Relaxed structures from a DFT study of the bcc Mo(110) / 9 atomic planes of O-terminated monoclinic MoO2(010) / bcc W(110) junction

They can include metastable forms and reference structures, such as a clean host or a free molecule. Learned potentials proposed many of the starting structures, and made any amorphous part.

The stack (Mo78O36W60, net moment 0.8 μB), relaxed in r2SCAN under constraints:
174
Lattice="5.4838 0 0 -2.8107 15.1614 0 0 0 41" pbc="T T F"
Mo 1.822 1.263 6.5
Mo 4.564 1.263 6.5
Mo -0.017 3.79 6.5
Mo 2.725 3.79 6.5
Mo 0.885 6.317 6.5
Mo 3.627 6.317 6.5
Mo -0.954 8.844 6.5
Mo 1.788 8.844 6.5
Mo -0.052 11.371 6.5
Mo 2.69 11.371 6.5
Mo -1.891 13.898 6.5
Mo 0.851 13.898 6.5
Mo 0 0 8.74
Mo 2.742 0 8.74
Mo 0.902 2.527 8.74
Mo 3.644 2.527 8.74
Mo -0.937 5.054 8.74
Mo 1.805 5.054 8.74
Mo -0.034 7.581 8.74
Mo 2.707 7.581 8.74
Mo -1.874 10.108 8.74
Mo 0.868 10.108 8.74
Mo -0.971 12.635 8.74
Mo 1.771 12.635 8.74
Mo 1.831 1.264 10.972
Mo 4.562 1.255 10.972
Mo -0.008 3.793 10.979
Mo 2.722 3.788 10.971
Mo 0.882 6.323 10.978
Mo 3.617 6.31 10.984
Mo -0.967 8.843 10.987
Mo 1.784 8.853 10.978
Mo -0.059 11.367 10.982
Mo 2.698 11.382 10.979
Mo -1.876 13.908 10.985
Mo 0.856 13.887 10.964
Mo 0.88 2.515 13.209
Mo 3.651 2.531 13.196
Mo 1.777 5.014 13.245
Mo 4.504 5.057 13.206
Mo 2.68 7.548 13.245
Mo -0.038 7.586 13.196
Mo 0.879 10.116 13.212
Mo 3.592 10.079 13.242
Mo -0.946 12.614 13.235
Mo 1.767 12.636 13.215
Mo -2.807 15.141 13.193
Mo -0.044 15.16 13.237
Mo 1.914 1.305 15.334
Mo -0.205 3.69 15.446
Mo 0.757 6.252 15.418
Mo 3.612 6.314 15.448
Mo -1.011 8.812 15.396
Mo 2.688 11.418 15.437
Mo -1.828 13.926 15.443
Mo 4.581 1.107 15.511
Mo 2.645 3.772 15.53
Mo 1.623 8.787 15.54
Mo -0.141 11.228 15.587
Mo 0.81 13.764 15.606
O 1.357 10.568 16.75
O 2.413 13.023 16.739
O 0.745 0.448 16.753
O 2.203 5.487 16.811
O 3.23 8.041 16.848
O 0.907 3.205 17.037
Mo -0.175 15.139 17.612
Mo 3.015 10.007 17.719
Mo 4.53 2.233 17.818
Mo 0.346 5.033 17.84
Mo -1.278 12.386 17.754
Mo 1.593 7.182 17.948
O 4.244 4.117 18.748
O 2.885 1.767 18.753
O 0.007 6.729 18.924
O 1.464 8.978 18.857
O 2.751 11.645 18.88
O -1.42 14.117 18.854
O -1.303 9.216 19.043
O 1.218 14.353 18.96
O 0.047 11.66 19.066
O 0.206 1.594 19.236
O 1.487 4.255 19.239
O 2.933 6.575 19.264
Mo 0.226 9.785 20.127
Mo 1.503 12.654 20.091
Mo -2.727 14.849 20.084
Mo 1.8 2.543 20.221
Mo 3.086 4.715 20.261
Mo -1.14 7.628 20.282
O 1.667 0.631 21.112
O 1.649 10.831 21.134
O -2.411 13.194 21.167
O -0.951 5.709 21.323
O 3.349 3.024 21.371
O 0.38 8.19 21.366
O 0.521 3.253 21.501
O 1.833 5.736 21.522
O -0.92 10.708 21.501
O 4.493 0.465 21.58
O 3.093 8.417 21.551
O 0.316 13.286 21.59
Mo 0.024 15.142 22.442
Mo 2.986 10.216 22.469
Mo -1.255 12.439 22.507
Mo 0.361 4.972 22.605
Mo 4.767 2.233 22.722
Mo 1.552 7.383 22.676
O 1.274 9.403 23.548
O 1.24 1.764 23.593
O 2.187 4.323 23.646
O 3.228 6.766 23.639
O 2.296 11.909 23.602
O -2.24 14.337 23.638
W 2.874 1.026 24.849
W 3.781 3.549 24.794
W -0.771 6.088 24.815
W 0.043 0.836 24.943
W 0.949 3.387 24.939
W 2.934 8.536 24.862
W 0.936 11.019 24.944
W 1.868 13.511 24.94
W -0.757 13.634 24.919
W 1.894 5.927 24.95
W 0.093 8.529 24.981
W -1.69 11.086 24.96
W 1.878 2.182 27.18
W 4.609 2.187 27.164
W 0.031 4.717 27.168
W 2.79 4.703 27.176
W 0.961 7.248 27.168
W 3.687 7.229 27.178
W -0.889 9.76 27.209
W 1.871 9.784 27.161
W 0.022 12.285 27.211
W 2.768 12.312 27.171
W -1.815 14.824 27.189
W 0.915 14.818 27.188
W 0.056 0.912 29.441
W 2.799 0.912 29.444
W 0.958 3.431 29.434
W 3.7 3.436 29.439
W -0.87 5.962 29.435
W 1.866 5.954 29.438
W 0.037 8.489 29.436
W 2.773 8.482 29.442
W -1.814 11.011 29.449
W 0.938 11.02 29.442
W -0.918 13.542 29.445
W 1.831 13.548 29.444
W 1.88 2.173 31.703
W 4.622 2.173 31.703
W 0.04 4.7 31.703
W 2.782 4.7 31.703
W 0.943 7.227 31.703
W 3.685 7.227 31.703
W -0.897 9.754 31.703
W 1.845 9.754 31.703
W 0.006 12.281 31.703
W 2.748 12.281 31.703
W -1.833 14.807 31.703
W 0.908 14.807 31.703
W 0.058 0.91 33.966
W 2.799 0.91 33.966
W 0.96 3.436 33.966
W 3.702 3.436 33.966
W -0.879 5.963 33.966
W 1.863 5.963 33.966
W 0.023 8.49 33.966
W 2.765 8.49 33.966
W -1.816 11.017 33.966
W 0.926 11.017 33.966
W -0.914 13.544 33.966
W 1.828 13.544 33.966

One of the parted halves (Mo60), relaxed in r2SCAN with the first 24 atoms held:
60
Lattice="5.4838 0 0 -2.8107 15.1614 0 0 0 41" pbc="T T F"
Mo 1.822 1.263 6.5
Mo 4.564 1.263 6.5
Mo -0.017 3.79 6.5
Mo 2.725 3.79 6.5
Mo 0.885 6.317 6.5
Mo 3.627 6.317 6.5
Mo -0.954 8.844 6.5
Mo 1.788 8.844 6.5
Mo -0.052 11.371 6.5
Mo 2.69 11.371 6.5
Mo -1.891 13.898 6.5
Mo 0.851 13.898 6.5
Mo 0 0 8.74
Mo 2.742 0 8.74
Mo 0.902 2.527 8.74
Mo 3.644 2.527 8.74
Mo -0.937 5.054 8.74
Mo 1.805 5.054 8.74
Mo -0.034 7.581 8.74
Mo 2.707 7.581 8.74
Mo -1.874 10.108 8.74
Mo 0.868 10.108 8.74
Mo -0.971 12.635 8.74
Mo 1.771 12.635 8.74
Mo 1.822 1.263 10.98
Mo 4.564 1.263 10.98
Mo -0.017 3.79 10.98
Mo 2.725 3.79 10.98
Mo 0.885 6.317 10.98
Mo 3.627 6.317 10.98
Mo -0.954 8.844 10.98
Mo 1.788 8.844 10.98
Mo -0.052 11.371 10.98
Mo 2.69 11.371 10.98
Mo -1.891 13.898 10.98
Mo 0.851 13.898 10.98
Mo 0 0 13.23
Mo 2.742 0 13.23
Mo 0.902 2.527 13.23
Mo 3.644 2.527 13.23
Mo -0.937 5.054 13.23
Mo 1.805 5.054 13.23
Mo -0.035 7.581 13.23
Mo 2.707 7.581 13.23
Mo -1.874 10.108 13.23
Mo 0.868 10.108 13.23
Mo -0.972 12.635 13.23
Mo 1.771 12.635 13.23
Mo 1.822 1.264 15.365
Mo 4.564 1.264 15.365
Mo -0.018 3.791 15.365
Mo 2.724 3.791 15.365
Mo 0.886 6.318 15.365
Mo 3.627 6.317 15.365
Mo -0.955 8.845 15.365
Mo 1.788 8.845 15.366
Mo -0.052 11.371 15.365
Mo 2.69 11.372 15.366
Mo -1.891 13.899 15.365
Mo 0.85 13.898 15.366

One of the parted halves (Mo18O36W60), relaxed in r2SCAN with the first 24 atoms held:
114
Lattice="5.4838 0 0 -2.8107 15.1614 0 0 0 41" pbc="T T F"
W 1.88 2.173 31.703
W 4.622 2.173 31.703
W 0.04 4.7 31.703
W 2.782 4.7 31.703
W 0.943 7.227 31.703
W 3.685 7.227 31.703
W -0.897 9.754 31.703
W 1.845 9.754 31.703
W 0.006 12.281 31.703
W 2.748 12.281 31.703
W -1.833 14.807 31.703
W 0.908 14.807 31.703
W 0.058 0.91 33.966
W 2.799 0.91 33.966
W 0.96 3.436 33.966
W 3.702 3.436 33.966
W -0.879 5.963 33.966
W 1.863 5.963 33.966
W 0.023 8.49 33.966
W 2.765 8.49 33.966
W -1.816 11.017 33.966
W 0.926 11.017 33.966
W -0.914 13.544 33.966
W 1.828 13.544 33.966
O 2.576 10.607 16.008
O 0.928 15.031 16.113
O -0.562 12.371 16.393
O 1.675 5.66 16.609
O -0.003 3.128 16.783
O 2.987 8.056 16.865
Mo 2.879 9.856 17.466
Mo 3.24 0.135 17.69
Mo 0.397 4.953 17.928
Mo 1.741 7.015 17.926
Mo -1.071 12.259 17.984
Mo 4.626 2.229 18.064
O 1.334 8.997 18.479
O 2.613 11.786 18.457
O -1.332 14.132 18.511
O 2.743 1.864 18.567
O 4.258 4.047 18.872
O 0.041 6.638 18.898
O -1.378 9.207 19.028
O 1.394 14.292 19.095
O 1.49 4.143 19.185
O 2.9 6.455 19.249
O 0.135 11.549 19.2
O 0.296 1.455 19.318
Mo 0.239 9.626 20.071
Mo -1.096 7.575 20.205
Mo 1.743 12.572 20.159
Mo -2.434 14.683 20.151
Mo 1.857 2.479 20.313
Mo 3.069 4.633 20.344
O -1.999 12.878 20.936
O 2.017 0.514 21.044
O 1.822 10.649 20.981
O 0.477 8.057 21.248
O -0.96 5.624 21.323
O 3.387 2.937 21.414
O 0.523 3.163 21.516
O 1.827 5.656 21.518
O 3.161 8.281 21.537
O -0.762 10.43 21.536
O 4.817 0.301 21.619
O 0.645 13.08 21.65
Mo 3.052 10.08 22.441
Mo 0.359 4.907 22.629
Mo -1.013 12.149 22.581
Mo 0.354 15.061 22.552
Mo 1.569 7.32 22.654
Mo 4.787 2.134 22.771
O -1.366 14.041 23.086
O 1.276 9.378 23.483
O 2.457 11.921 23.516
O 3.224 6.741 23.645
O 1.173 1.719 23.653
O 2.174 4.293 23.651
W 3.751 3.548 24.818
W -0.776 6.069 24.808
W 2.933 8.532 24.84
W 2.779 1.052 24.889
W 0.096 8.53 24.949
W 0.957 11.018 24.851
W -1.692 11.089 24.945
W 1.862 13.543 24.906
W 0.913 3.403 24.956
W 1.888 5.915 24.958
W -0.774 13.663 24.95
W -0.039 0.853 25.055
W 1.877 9.782 27.136
W 1.868 2.187 27.209
W 4.593 2.183 27.182
W 0.027 4.719 27.175
W 2.79 4.704 27.183
W 0.961 7.248 27.157
W 3.69 7.229 27.172
W -0.871 9.753 27.187
W 0.041 12.281 27.18
W 2.771 12.302 27.176
W -1.818 14.817 27.202
W 0.896 14.814 27.211
W 2.798 0.911 29.449
W 0.953 3.436 29.439
W -0.873 5.969 29.435
W 1.861 5.962 29.439
W 0.036 8.493 29.428
W 2.772 8.489 29.431
W -1.808 11.014 29.433
W 0.936 11.018 29.434
W -0.916 13.538 29.447
W 1.833 13.541 29.443
W 0.052 0.911 29.453
W 3.697 3.446 29.452

One of the parted halves (Mo18O36W60, net moment 0.3 μB), relaxed in r2SCAN with the first 24 atoms held:
114
Lattice="5.4838 0 0 -2.8107 15.1614 0 0 0 41" pbc="T T F"
W 1.88 2.173 31.703
W 4.622 2.173 31.703
W 0.04 4.7 31.703
W 2.782 4.7 31.703
W 0.943 7.227 31.703
W 3.685 7.227 31.703
W -0.897 9.754 31.703
W 1.845 9.754 31.703
W 0.006 12.281 31.703
W 2.748 12.281 31.703
W -1.833 14.807 31.703
W 0.908 14.807 31.703
W 0.058 0.91 33.966
W 2.799 0.91 33.966
W 0.96 3.436 33.966
W 3.702 3.436 33.966
W -0.879 5.963 33.966
W 1.863 5.963 33.966
W 0.023 8.49 33.966
W 2.765 8.49 33.966
W -1.816 11.017 33.966
W 0.926 11.017 33.966
W -0.914 13.544 33.966
W 1.828 13.544 33.966
O 2.936 10.489 15.953
O 3.284 0.034 16.07
O -0.424 12.451 16.413
O 1.24 5.965 16.548
O 0.003 3.223 16.76
O 3.092 7.982 16.937
Mo 2.965 9.871 17.503
Mo 3.161 0.097 17.734
Mo 0.331 4.886 17.95
Mo 1.776 7.103 17.895
Mo -1.08 12.224 17.938
Mo 4.652 2.278 18.079
O 1.335 9.009 18.426
O 2.581 11.748 18.404
O 2.781 1.861 18.549
O -1.252 14.135 18.61
O 0.006 6.666 18.743
O 4.234 4.048 18.899
O -1.371 9.195 19.034
O 1.44 14.23 19.037
O 1.506 4.138 19.173
O 0.122 11.548 19.246
O 0.33 1.46 19.295
O 2.878 6.471 19.253
Mo 0.257 9.641 20.064
Mo 1.723 12.532 20.145
Mo -2.415 14.685 20.125
Mo -1.093 7.54 20.212
Mo 1.859 2.472 20.322
Mo 3.046 4.664 20.364
O -2.036 12.87 20.949
O 1.841 10.627 20.978
O 2.023 0.529 21.068
O 0.481 8.035 21.233
O -0.947 5.645 21.305
O 3.382 2.943 21.42
O 0.521 3.165 21.504
O 1.816 5.666 21.534
O 3.164 8.264 21.525
O 4.818 0.321 21.614
O -0.748 10.418 21.565
O 0.627 13.063 21.636
Mo 3.06 10.069 22.435
Mo 0.361 4.9 22.647
Mo -1.021 12.145 22.567
Mo 0.379 15.053 22.555
Mo 1.564 7.325 22.658
Mo 4.784 2.141 22.769
O -1.35 14.039 23.081
O 1.282 9.374 23.485
O 2.451 11.901 23.514
O 3.221 6.742 23.647
O 1.164 1.723 23.654
O 2.167 4.294 23.651
W 3.747 3.549 24.818
W -0.779 6.068 24.811
W 2.937 8.533 24.839
W 2.771 1.056 24.881
W 0.962 11.016 24.859
W -1.689 11.09 24.946
W 1.859 13.544 24.905
W -0.777 13.661 24.948
W 0.908 3.403 24.959
W 1.887 5.917 24.961
W 0.099 8.528 24.95
W -0.045 0.853 25.052
W 1.878 9.781 27.137
W 1.866 2.186 27.209
W 4.591 2.182 27.181
W 0.024 4.719 27.176
W 2.788 4.702 27.185
W 0.96 7.248 27.159
W 3.688 7.229 27.174
W -0.872 9.752 27.188
W 0.042 12.28 27.18
W 2.772 12.301 27.177
W -1.819 14.816 27.2
W 0.895 14.813 27.208
W 2.797 0.911 29.448
W 0.951 3.435 29.439
W -0.874 5.969 29.436
W 1.86 5.962 29.44
W 0.036 8.493 29.429
W 2.772 8.488 29.431
W -1.807 11.014 29.433
W 0.936 11.018 29.434
W -0.916 13.538 29.446
W 1.832 13.541 29.442
W 0.05 0.91 29.452
W 3.696 3.445 29.452

One of the parted halves (Mo78O36), relaxed in r2SCAN with the first 24 atoms held:
114
Lattice="5.4838 0 0 -2.8107 15.1614 0 0 0 41" pbc="T T F"
Mo 1.822 1.263 6.5
Mo 4.564 1.263 6.5
Mo -0.017 3.79 6.5
Mo 2.725 3.79 6.5
Mo 0.885 6.317 6.5
Mo 3.627 6.317 6.5
Mo -0.954 8.844 6.5
Mo 1.788 8.844 6.5
Mo -0.052 11.371 6.5
Mo 2.69 11.371 6.5
Mo -1.891 13.898 6.5
Mo 0.851 13.898 6.5
Mo 0 0 8.74
Mo 2.742 0 8.74
Mo 0.902 2.527 8.74
Mo 3.644 2.527 8.74
Mo -0.937 5.054 8.74
Mo 1.805 5.054 8.74
Mo -0.034 7.581 8.74
Mo 2.707 7.581 8.74
Mo -1.874 10.108 8.74
Mo 0.868 10.108 8.74
Mo -0.971 12.635 8.74
Mo 1.771 12.635 8.74
Mo 1.832 1.263 10.965
Mo 4.564 1.257 10.971
Mo -0.01 3.794 10.976
Mo 2.721 3.791 10.97
Mo 0.877 6.32 10.987
Mo 3.62 6.313 10.983
Mo -0.966 8.839 10.99
Mo 1.784 8.849 10.984
Mo -0.059 11.366 10.981
Mo 2.698 11.377 10.977
Mo -1.878 13.906 10.984
Mo 0.857 13.887 10.962
Mo 2.771 0.001 13.232
Mo 0.884 2.516 13.211
Mo 3.658 2.516 13.178
Mo 1.784 5.019 13.229
Mo 4.5 5.053 13.221
Mo -0.05 7.589 13.207
Mo 0.876 10.119 13.213
Mo 3.592 10.082 13.245
Mo -0.95 12.618 13.226
Mo 1.766 12.641 13.212
Mo -2.802 15.147 13.192
Mo 2.676 7.548 13.257
Mo 1.936 1.324 15.338
Mo -0.196 3.649 15.414
Mo 0.764 6.237 15.416
Mo -1.008 8.806 15.417
Mo 2.684 11.43 15.42
Mo -1.818 13.936 15.446
Mo 4.594 1.098 15.531
Mo 2.698 3.771 15.514
Mo 3.612 6.31 15.506
Mo 1.633 8.803 15.552
Mo -0.151 11.256 15.577
Mo 0.814 13.775 15.584
O 1.342 10.6 16.724
O 2.409 13.031 16.728
O 0.748 0.467 16.758
O 2.099 5.438 16.849
O 3.228 8.022 16.87
O 0.545 3.241 17.222
Mo 2.601 0.007 17.631
Mo 2.985 10.009 17.686
Mo -1.288 12.442 17.733
Mo 0.151 5.133 17.754
Mo 4.311 2.233 17.866
Mo 1.521 7.228 17.905
O 4.003 4.197 18.7
O -0.138 6.843 18.812
O 1.39 9.029 18.82
O 2.652 1.777 18.852
O 2.758 11.645 18.874
O -1.424 14.13 18.887
O 1.253 14.301 18.865
O 0.032 11.642 19.013
O -1.402 9.262 19.09
O 2.781 6.666 19.344
O -0.045 1.688 19.396
O 1.201 4.402 19.363
Mo 1.498 12.655 19.963
Mo 0.163 9.742 20.128
Mo 1.626 2.702 20.245
Mo 2.913 4.776 20.192
Mo 2.674 14.832 20.155
Mo -1.133 7.684 20.257
O 1.62 10.833 21.115
O -1.048 5.79 21.182
O 3.323 3.082 21.292
O 0.466 8.107 21.298
O 0.193 13.15 21.344
O 2.867 13.178 21.324
O 4.001 0.305 21.507
O 1.005 1.005 21.629
O -0.977 10.608 21.575
O 3.207 8.302 21.826
O 0.589 3.457 21.852
O 1.971 5.641 21.851
Mo -0.533 14.814 22.099
Mo 4.726 2.03 22.209
Mo 2.761 10.187 22.427
Mo -1.297 12.391 22.411
Mo 0.168 5.254 22.483
Mo 1.727 7.408 22.92
O 1.499 9.238 23.458
O -0.96 13.921 23.655
O 3.367 11.23 23.807
O 4.548 1.943 23.855
O -0.284 4.955 24.069
O 2.152 6.748 24.396

One of the parted halves (Mo78O36, net moment 0.6 μB), relaxed in r2SCAN with the first 24 atoms held:
114
Lattice="5.4838 0 0 -2.8107 15.1614 0 0 0 41" pbc="T T F"
Mo 1.822 1.263 6.5
Mo 4.564 1.263 6.5
Mo -0.017 3.79 6.5
Mo 2.725 3.79 6.5
Mo 0.885 6.317 6.5
Mo 3.627 6.317 6.5
Mo -0.954 8.844 6.5
Mo 1.788 8.844 6.5
Mo -0.052 11.371 6.5
Mo 2.69 11.371 6.5
Mo -1.891 13.898 6.5
Mo 0.851 13.898 6.5
Mo 0 0 8.74
Mo 2.742 0 8.74
Mo 0.902 2.527 8.74
Mo 3.644 2.527 8.74
Mo -0.937 5.054 8.74
Mo 1.805 5.054 8.74
Mo -0.034 7.581 8.74
Mo 2.707 7.581 8.74
Mo -1.874 10.108 8.74
Mo 0.868 10.108 8.74
Mo -0.971 12.635 8.74
Mo 1.771 12.635 8.74
Mo 1.833 1.264 10.965
Mo 4.565 1.258 10.97
Mo -0.011 3.794 10.976
Mo 2.721 3.791 10.972
Mo 0.877 6.319 10.988
Mo 3.62 6.312 10.984
Mo -0.966 8.838 10.99
Mo 1.784 8.849 10.983
Mo -0.059 11.365 10.98
Mo 2.697 11.377 10.976
Mo -1.877 13.906 10.984
Mo 0.857 13.886 10.961
Mo 2.773 0.002 13.23
Mo 0.884 2.517 13.213
Mo 3.66 2.518 13.181
Mo 1.782 5.019 13.229
Mo 4.5 5.053 13.223
Mo -0.048 7.588 13.208
Mo 0.875 10.118 13.212
Mo 3.591 10.08 13.245
Mo -0.951 12.617 13.224
Mo 1.765 12.641 13.21
Mo -2.804 15.147 13.191
Mo 2.675 7.547 13.258
Mo 1.937 1.321 15.33
Mo -0.189 3.651 15.418
Mo 0.764 6.232 15.422
Mo -1.009 8.807 15.415
Mo 2.68 11.429 15.418
Mo -1.821 13.931 15.441
Mo 4.598 1.091 15.539
Mo 2.711 3.765 15.52
Mo 3.61 6.312 15.5
Mo 1.629 8.798 15.554
Mo -0.153 11.255 15.578
Mo 0.809 13.769 15.585
O 1.338 10.6 16.725
O 2.406 13.032 16.728
O 0.752 0.465 16.753
O 2.113 5.443 16.852
O 3.23 8.021 16.868
O 0.535 3.239 17.23
Mo -0.222 15.147 17.624
Mo 2.984 10.008 17.683
Mo -1.299 12.444 17.739
Mo 0.173 5.129 17.78
Mo 4.3 2.23 17.864
Mo 1.532 7.228 17.921
O 4.046 4.213 18.732
O 2.666 1.758 18.812
O -0.13 6.841 18.819
O 1.386 9.037 18.809
O 2.754 11.639 18.87
O -1.444 14.136 18.892
O 1.212 14.292 18.875
O 0.012 11.644 19.02
O -1.401 9.263 19.084
O -0.057 1.706 19.409
O 1.256 4.404 19.361
O 2.792 6.676 19.35
Mo 1.478 12.631 19.975
Mo 0.165 9.752 20.123
Mo 2.64 14.861 20.138
Mo 2.94 4.794 20.21
Mo 1.623 2.673 20.262
Mo -1.117 7.696 20.277
O 1.611 10.833 21.133
O -1.055 5.828 21.238
O 3.33 3.072 21.32
O 0.485 8.133 21.27
O 2.873 13.192 21.312
O 0.208 13.165 21.405
O 3.975 0.349 21.515
O 1.018 0.983 21.632
O -0.993 10.624 21.569
O 0.543 3.49 21.846
O 3.202 8.342 21.792
O 1.982 5.623 21.879
Mo 4.73 2.048 22.205
Mo -0.525 14.803 22.19
Mo 2.743 10.167 22.441
Mo -1.317 12.385 22.42
Mo 0.168 5.297 22.535
Mo 1.837 7.32 22.996
O 1.545 9.219 23.492
O -0.96 13.873 23.72
O 4.49 1.978 23.848
O 3.386 11.226 23.811
O -0.276 4.946 24.111
O 2.378 6.752 24.468

One of the parted halves (W60), relaxed in r2SCAN with the first 24 atoms held:
60
Lattice="5.4838 0 0 -2.8107 15.1614 0 0 0 41" pbc="T T F"
W 1.88 2.173 31.703
W 4.622 2.173 31.703
W 0.04 4.7 31.703
W 2.782 4.7 31.703
W 0.943 7.227 31.703
W 3.685 7.227 31.703
W -0.897 9.754 31.703
W 1.845 9.754 31.703
W 0.006 12.281 31.703
W 2.748 12.281 31.703
W -1.833 14.807 31.703
W 0.908 14.807 31.703
W 0.058 0.91 33.966
W 2.799 0.91 33.966
W 0.96 3.436 33.966
W 3.702 3.436 33.966
W -0.879 5.963 33.966
W 1.863 5.963 33.966
W 0.023 8.49 33.966
W 2.765 8.49 33.966
W -1.816 11.017 33.966
W 0.926 11.017 33.966
W -0.914 13.544 33.966
W 1.828 13.544 33.966
W 0.058 0.909 24.986
W 2.8 0.91 24.985
W 0.961 3.436 24.985
W 3.703 3.436 24.986
W -0.879 5.963 24.986
W 1.863 5.963 24.986
W 0.024 8.49 24.986
W 2.766 8.49 24.986
W -1.816 11.018 24.986
W 0.926 11.017 24.986
W -0.913 13.544 24.986
W 1.829 13.544 24.986
W 1.88 2.173 27.178
W 4.622 2.173 27.177
W 0.041 4.7 27.178
W 2.783 4.7 27.178
W 0.943 7.227 27.178
W 3.685 7.227 27.177
W -0.896 9.753 27.178
W 1.846 9.754 27.178
W 0.006 12.281 27.178
W 2.748 12.281 27.178
W -1.833 14.807 27.178
W 0.909 14.807 27.178
W 0.058 0.909 29.441
W 2.8 0.91 29.441
W 0.96 3.436 29.441
W 3.702 3.436 29.441
W -0.879 5.963 29.441
W 1.863 5.963 29.441
W 0.023 8.49 29.441
W 2.765 8.49 29.441
W -1.816 11.017 29.441
W 0.926 11.017 29.441
W -0.914 13.544 29.441
W 1.828 13.544 29.441
